Relaxed surfaces of NbTaO4 (I41md)

Miller indices refer to the conventional cell with roughly a = 6.9 Å, c = 6.0 Å. A slab's termination, or an adsorbate's site, needn't be the most stable one. Unless it was free, the lattice is the bulk crystal's, which may come from another functional.

A (110) slab (6 Nb, 24 O and 6 Ta atoms), relaxed in r2SCAN with the first 16 atoms held:
36
Lattice="5.7233 0 0 -2.6567 5.0693 0 0 0 29.3022" pbc="T T F"
O 0.414 3.438 12.002
O 4.639 0.852 12.058
O 3.311 3.387 12.347
O 1.742 0.903 12.404
Ta 1.636 2.705 13.427
Nb 3.049 5.041 13.427
O -0.009 1.962 14.45
O 1.463 4.505 14.507
O -1.399 4.505 14.795
O 2.853 1.962 14.852
Ta -1.225 2.705 15.875
Nb 0.188 5.041 15.875
O 4.604 0.903 16.898
O 0.449 3.387 16.955
O 1.778 0.852 17.244
O 3.275 3.438 17.301
O 1.125 1.111 7.538
O 2.668 3.925 7.479
Nb 1.616 2.685 8.438
Ta -0.136 0.266 8.889
O -0.217 2.235 9.231
O 1.207 4.411 9.442
O 2.694 1.962 9.804
O -1.527 4.63 10.025
Nb -1.322 2.528 10.931
Ta 2.994 0.292 11.021
Ta 0.133 0.292 18.281
Nb 1.54 2.528 18.371
O 1.334 4.63 19.277
O -0.168 1.962 19.498
O -1.655 4.411 19.86
O 2.644 2.235 20.071
Ta 2.726 0.266 20.413
Nb -1.246 2.685 20.864
O 3.987 1.111 21.765
O -0.194 3.925 21.823

A (100) slab (6 Nb, 24 O and 6 Ta atoms), relaxed in r2SCAN with the first 12 atoms held:
36
Lattice="5.9247 0 0 0 6.9254 0 0 0 24.8798" pbc="T T F"
O 5.756 0 10.913
O 2.769 0 10.993
Ta 1.282 0 12.44
Nb 4.477 0 12.44
O 4.275 1.935 12.44
O 1.288 2.016 12.44
Nb 2.995 3.463 12.44
Ta 5.726 3.463 12.44
O 1.288 4.91 12.44
O 4.275 4.99 12.44
O 2.769 0 13.887
O 5.756 0 13.967
O 2.813 3.463 7.671
O 5.705 3.463 7.679
O 1.457 1.452 8.743
O 1.457 5.473 8.743
O 4.288 1.375 8.815
Nb 1.267 3.463 8.81
O 4.288 5.551 8.815
Ta 4.224 3.463 8.898
Nb 5.902 0 9.039
Ta 2.751 0 9.143
O 2.831 3.463 10.34
O 5.75 3.463 10.354
O 2.831 3.463 14.539
O 5.75 3.463 14.526
Ta 2.751 0 15.737
Nb 5.902 0 15.841
Ta 4.224 3.463 15.982
O 4.288 1.375 16.065
O 1.457 1.452 16.137
Nb 1.267 3.463 16.07
O 1.457 5.473 16.137
O 4.288 5.551 16.065
O 2.813 3.463 17.209
O 5.705 3.463 17.201

A (211) slab (16 Nb, 64 O and 16 Ta atoms), relaxed in r2SCAN with the first 36 atoms held:
96
Lattice="9.1139 0 0 1.4109 11.3592 0 0 0 25.7582" pbc="T T F"
O 6.077 1.882 11.191
O 6.783 7.562 11.191
O 1.718 4.493 11.272
Ta 8.728 4.579 11.339
O 2.423 10.172 11.272
Ta 9.434 10.259 11.339
O 1.52 1.633 11.515
O 6.662 4.729 11.454
O 2.226 7.313 11.515
O 7.368 10.409 11.454
Nb 3.058 5.611 12.133
Nb 3.763 11.291 12.133
O 4.168 3.701 12.489
O 4.873 9.38 12.489
O 8.156 0.541 12.601
O 8.861 6.221 12.601
O 3.954 0.808 12.806
Nb 5.946 0.824 12.819
O 4.659 6.487 12.806
Nb 6.652 6.503 12.819
O 8.725 3.354 12.939
O 9.43 9.034 12.939
Ta 0.577 1.576 13.397
Ta 1.283 7.256 13.397
O 2.226 5.451 13.936
O 2.931 11.131 13.936
O 6.275 2.381 14.017
O 6.98 8.061 14.017
Ta 4.172 2.468 14.084
Ta 4.877 8.148 14.084
O 2.105 2.618 14.199
O 2.811 8.298 14.199
O 6.783 5.202 14.26
O 7.488 10.882 14.26
Nb 7.615 3.5 14.877
Nb 8.32 9.18 14.877
O 2.39 0.367 7.432
O 3.095 6.047 7.432
O 8.297 1.475 7.545
O 9.002 7.155 7.545
Ta 0.621 0.387 8.248
Ta 1.326 6.067 8.248
O 5.478 1.039 8.5
O 6.184 6.719 8.5
O 1.442 4.2 8.596
O 2.148 9.879 8.596
Ta 3.56 0.96 8.825
Ta 4.266 6.64 8.825
Nb 7.171 1.823 9.065
O 6.16 3.485 9.083
Nb 7.876 7.503 9.065
O 6.866 9.165 9.083
O 8.146 0.205 9.801
Nb 1.547 2.705 9.83
O 8.851 5.885 9.801
Nb 2.252 8.384 9.83
O 3.647 2.622 9.882
O 4.353 8.301 9.882
O 8.504 3.026 10.17
O 4.24 5.328 10.202
O 9.209 8.705 10.17
O 4.946 11.008 10.202
Ta 5.217 3.62 10.724
Ta 5.923 9.3 10.724
O 8.802 1.747 15.293
O 4.321 4.111 15.271
O 9.508 7.426 15.293
O 5.027 9.791 15.271
O 4.197 1.234 15.641
Nb 2.301 4.08 15.633
O 4.902 6.913 15.641
Nb 3.006 9.76 15.633
O 9.34 4.443 15.834
O 10.045 10.123 15.834
Ta 5.884 5.093 16.082
Ta 6.59 10.773 16.082
Ta 8.82 0.531 16.717
Ta 9.526 6.211 16.717
O 1.546 0.079 16.811
O 6.761 0.42 16.781
O 6.646 3.344 16.805
O 2.252 5.759 16.811
O 7.466 6.1 16.781
O 7.352 9.024 16.805
O 2.448 2.856 17.044
O 3.154 8.536 17.044
Nb 3.709 1.395 17.637
Nb 4.414 7.075 17.637
O 4.799 5.271 17.849
O 5.504 10.951 17.849
Nb 6.424 1.975 18.057
Nb 7.13 7.655 18.057
O 8.387 1.391 18.333
O 9.092 7.07 18.333
O 4.801 2.186 19.03
O 5.507 7.866 19.03

A (310) slab (10 Nb, 40 O and 10 Ta atoms), relaxed in r2SCAN with the first 24 atoms held:
60
Lattice="5.9247 0 0 -2.9623 10.95 0 0 0 26.6868" pbc="T T F"
Nb -1.448 9.855 11.218
Ta 1.282 9.855 11.218
O -1.65 8.019 11.83
O 1.288 7.943 11.855
O -0.168 2.802 11.959
O 2.769 2.827 12.035
Ta -0.199 6.57 12.313
Nb 2.995 6.57 12.313
O 2.769 10.313 12.591
O -0.168 10.338 12.667
O 4.275 5.121 12.796
O 1.288 5.197 12.77
Ta 1.282 3.285 13.408
Nb 4.477 3.285 13.408
O 1.288 1.373 14.045
O 4.275 1.449 14.02
O 2.794 7.182 14.149
O -0.193 7.207 14.225
Nb 2.995 0 14.503
Ta 5.726 0 14.503
O 2.769 3.743 14.781
O -0.168 3.768 14.857
O 1.313 9.501 14.986
O -1.674 9.577 14.96
O 1.464 9.4 6.889
O -1.611 9.681 7.392
O -0.154 4.994 7.833
O 2.86 5.004 7.811
Nb -0.016 8.682 7.933
Ta 2.817 8.707 8.085
O 1.413 7.24 8.251
O -1.628 7.309 8.264
Nb 1.357 5.361 8.913
Ta 4.303 5.344 8.978
O 1.426 3.367 9.378
O 4.269 3.369 9.556
O -0.056 9.315 9.724
O 2.778 9.405 9.839
O 1.401 0.69 10.179
Nb -0.024 2.161 10.195
Ta 2.74 2.187 10.29
O 2.848 5.813 10.322
O 4.27 0.801 10.366
O -0.163 5.834 10.355
Ta -1.53 7.717 15.61
Nb 1.454 7.696 15.648
O 2.794 0.662 16.409
O 4.221 5.733 16.367
O 1.321 5.819 16.384
O 5.709 0.657 16.482
Ta 2.694 4.376 16.528
Nb -0.051 4.365 16.652
O -0.115 8.054 16.752
O 2.898 8.06 16.764
O 4.2 3.258 17.45
O 1.411 3.201 17.609
Nb 1.447 1.226 17.829
Ta 4.228 1.331 17.752
O -0.195 1.337 18.931
O 2.884 0.626 18.963
